Relaxed structures from a DFT study of the etch step CF4(g) → CF3 (on 1 Ir) + F (on 1 Ir) (CF4 breaking its C-F bond) on bare Ir(111)

They can include metastable forms and reference structures, such as a clean host or a free molecule. Learned potentials proposed many of the starting structures, and made any amorphous part.

A slab (CF4Ir64), relaxed in r2SCAN+rVV10 with the first 32 atoms held:
69
Lattice="10.8437 0 0 -5.4218 9.3909 0 0 0 25" pbc="T T F"
Ir 0 1.565 6
Ir 2.711 1.565 6
Ir 5.422 1.565 6
Ir 8.133 1.565 6
Ir -1.355 3.913 6
Ir 1.355 3.913 6
Ir 4.066 3.913 6
Ir 6.777 3.913 6
Ir -2.711 6.261 6
Ir 0 6.261 6
Ir 2.711 6.261 6
Ir 5.422 6.261 6
Ir -4.066 8.608 6
Ir -1.355 8.608 6
Ir 1.355 8.608 6
Ir 4.066 8.608 6
Ir 1.355 0.783 8.213
Ir 4.066 0.783 8.213
Ir 6.777 0.783 8.213
Ir 9.488 0.783 8.213
Ir 0 3.13 8.213
Ir 2.711 3.13 8.213
Ir 5.422 3.13 8.213
Ir 8.133 3.13 8.213
Ir -1.356 5.478 8.213
Ir 1.355 5.478 8.213
Ir 4.066 5.478 8.213
Ir 6.777 5.478 8.213
Ir -2.711 7.826 8.213
Ir 0 7.826 8.213
Ir 2.711 7.826 8.213
Ir 5.422 7.826 8.213
Ir -0.002 0.002 10.392
Ir 2.708 0.001 10.393
Ir 5.419 0.001 10.394
Ir 8.131 0.001 10.392
Ir 1.353 2.349 10.392
Ir 4.064 2.349 10.393
Ir 6.774 2.349 10.393
Ir 9.486 2.349 10.393
Ir -0.002 4.696 10.393
Ir 2.709 4.696 10.392
Ir 5.42 4.697 10.393
Ir 8.13 4.697 10.393
Ir -1.358 7.045 10.392
Ir 1.353 7.045 10.393
Ir 4.064 7.045 10.393
Ir 6.775 7.045 10.393
Ir 0 1.565 12.569
Ir 2.712 1.565 12.569
Ir 5.422 1.565 12.569
Ir 8.133 1.565 12.569
Ir -1.355 3.912 12.57
Ir 1.356 3.912 12.569
Ir 4.067 3.912 12.569
Ir 6.778 3.912 12.57
Ir -2.71 6.26 12.569
Ir 0 6.259 12.568
Ir 2.713 6.26 12.568
Ir 5.423 6.261 12.569
Ir -4.065 8.608 12.569
Ir -1.355 8.608 12.569
Ir 1.356 8.609 12.568
Ir 4.068 8.608 12.569
F 2.202 6.163 15.882
F 0.126 6.776 15.895
F 1.695 8.267 15.859
C 1.346 7.074 16.32
F 1.359 7.092 17.642

A slab (CF4Ir64), relaxed in r2SCAN+rVV10 with the first 32 atoms held:
69
Lattice="10.8437 0 0 -5.4218 9.3909 0 0 0 25" pbc="T T F"
Ir 0 1.565 6
Ir 2.711 1.565 6
Ir 5.422 1.565 6
Ir 8.133 1.565 6
Ir -1.355 3.913 6
Ir 1.355 3.913 6
Ir 4.066 3.913 6
Ir 6.777 3.913 6
Ir -2.711 6.261 6
Ir 0 6.261 6
Ir 2.711 6.261 6
Ir 5.422 6.261 6
Ir -4.066 8.608 6
Ir -1.355 8.608 6
Ir 1.355 8.608 6
Ir 4.066 8.608 6
Ir 1.355 0.783 8.213
Ir 4.066 0.783 8.213
Ir 6.777 0.783 8.213
Ir 9.488 0.783 8.213
Ir 0 3.13 8.213
Ir 2.711 3.13 8.213
Ir 5.422 3.13 8.213
Ir 8.133 3.13 8.213
Ir -1.356 5.478 8.213
Ir 1.355 5.478 8.213
Ir 4.066 5.478 8.213
Ir 6.777 5.478 8.213
Ir -2.711 7.826 8.213
Ir 0 7.826 8.213
Ir 2.711 7.826 8.213
Ir 5.422 7.826 8.213
Ir 2.709 0.001 10.393
Ir 5.42 0.002 10.392
Ir 8.13 0.002 10.393
Ir 10.84 0.001 10.392
Ir 1.353 2.348 10.393
Ir 4.064 2.349 10.394
Ir 6.775 2.349 10.392
Ir 9.486 2.348 10.392
Ir -0.003 4.697 10.393
Ir 2.709 4.697 10.393
Ir 5.42 4.697 10.393
Ir 8.131 4.696 10.392
Ir -1.358 7.044 10.393
Ir 1.354 7.044 10.393
Ir 4.064 7.045 10.393
Ir 6.775 7.044 10.393
Ir 0.001 1.564 12.569
Ir 2.711 1.565 12.57
Ir 5.423 1.564 12.569
Ir 8.133 1.566 12.569
Ir -1.355 3.912 12.568
Ir 1.356 3.913 12.567
Ir 4.068 3.913 12.569
Ir 6.778 3.913 12.569
Ir -2.712 6.258 12.569
Ir 0.002 6.261 12.569
Ir 2.712 6.259 12.569
Ir 5.422 6.262 12.57
Ir -4.067 8.608 12.569
Ir -1.355 8.61 12.568
Ir 1.356 8.608 12.568
Ir 4.067 8.609 12.569
F -2.366 6.298 15.889
F -0.202 6.326 15.9
F -1.308 8.186 15.853
C -1.294 6.947 16.322
F -1.301 6.978 17.643

A slab (CF4Ir64), relaxed in r2SCAN+rVV10 with the first 32 atoms held:
69
Lattice="10.8437 0 0 -5.4218 9.3909 0 0 0 25" pbc="T T F"
Ir 0 1.565 6
Ir 2.711 1.565 6
Ir 5.422 1.565 6
Ir 8.133 1.565 6
Ir -1.355 3.913 6
Ir 1.355 3.913 6
Ir 4.066 3.913 6
Ir 6.777 3.913 6
Ir -2.711 6.261 6
Ir 0 6.261 6
Ir 2.711 6.261 6
Ir 5.422 6.261 6
Ir -4.066 8.608 6
Ir -1.355 8.608 6
Ir 1.355 8.608 6
Ir 4.066 8.608 6
Ir 1.355 0.783 8.213
Ir 4.066 0.783 8.213
Ir 6.777 0.783 8.213
Ir 9.488 0.783 8.213
Ir 0 3.13 8.213
Ir 2.711 3.13 8.213
Ir 5.422 3.13 8.213
Ir 8.133 3.13 8.213
Ir -1.356 5.478 8.213
Ir 1.355 5.478 8.213
Ir 4.066 5.478 8.213
Ir 6.777 5.478 8.213
Ir -2.711 7.826 8.213
Ir 0 7.826 8.213
Ir 2.711 7.826 8.213
Ir 5.422 7.826 8.213
Ir 2.708 0.001 10.393
Ir 5.419 0.001 10.393
Ir 8.131 0.002 10.392
Ir 10.841 0.002 10.393
Ir 1.353 2.349 10.393
Ir 4.064 2.349 10.393
Ir 6.774 2.349 10.393
Ir 9.486 2.349 10.393
Ir -0.002 4.696 10.393
Ir 2.709 4.697 10.393
Ir 5.419 4.697 10.393
Ir 8.13 4.697 10.393
Ir -1.358 7.044 10.393
Ir 1.354 7.045 10.392
Ir 4.064 7.045 10.393
Ir 6.775 7.045 10.393
Ir 0.001 1.565 12.57
Ir 2.712 1.565 12.569
Ir 5.422 1.564 12.57
Ir 8.133 1.564 12.569
Ir -1.355 3.912 12.57
Ir 1.357 3.912 12.569
Ir 4.067 3.913 12.57
Ir 6.778 3.912 12.569
Ir -2.711 6.26 12.569
Ir 0 6.259 12.565
Ir 2.712 6.26 12.568
Ir 5.423 6.261 12.569
Ir -4.065 8.608 12.57
Ir -1.354 8.608 12.569
Ir 1.356 8.608 12.568
Ir 4.067 8.608 12.569
F 0.214 6.84 15.705
C 0.273 6.804 17.032
F 0.69 5.61 17.419
F -0.929 7.038 17.53
F 1.118 7.729 17.456
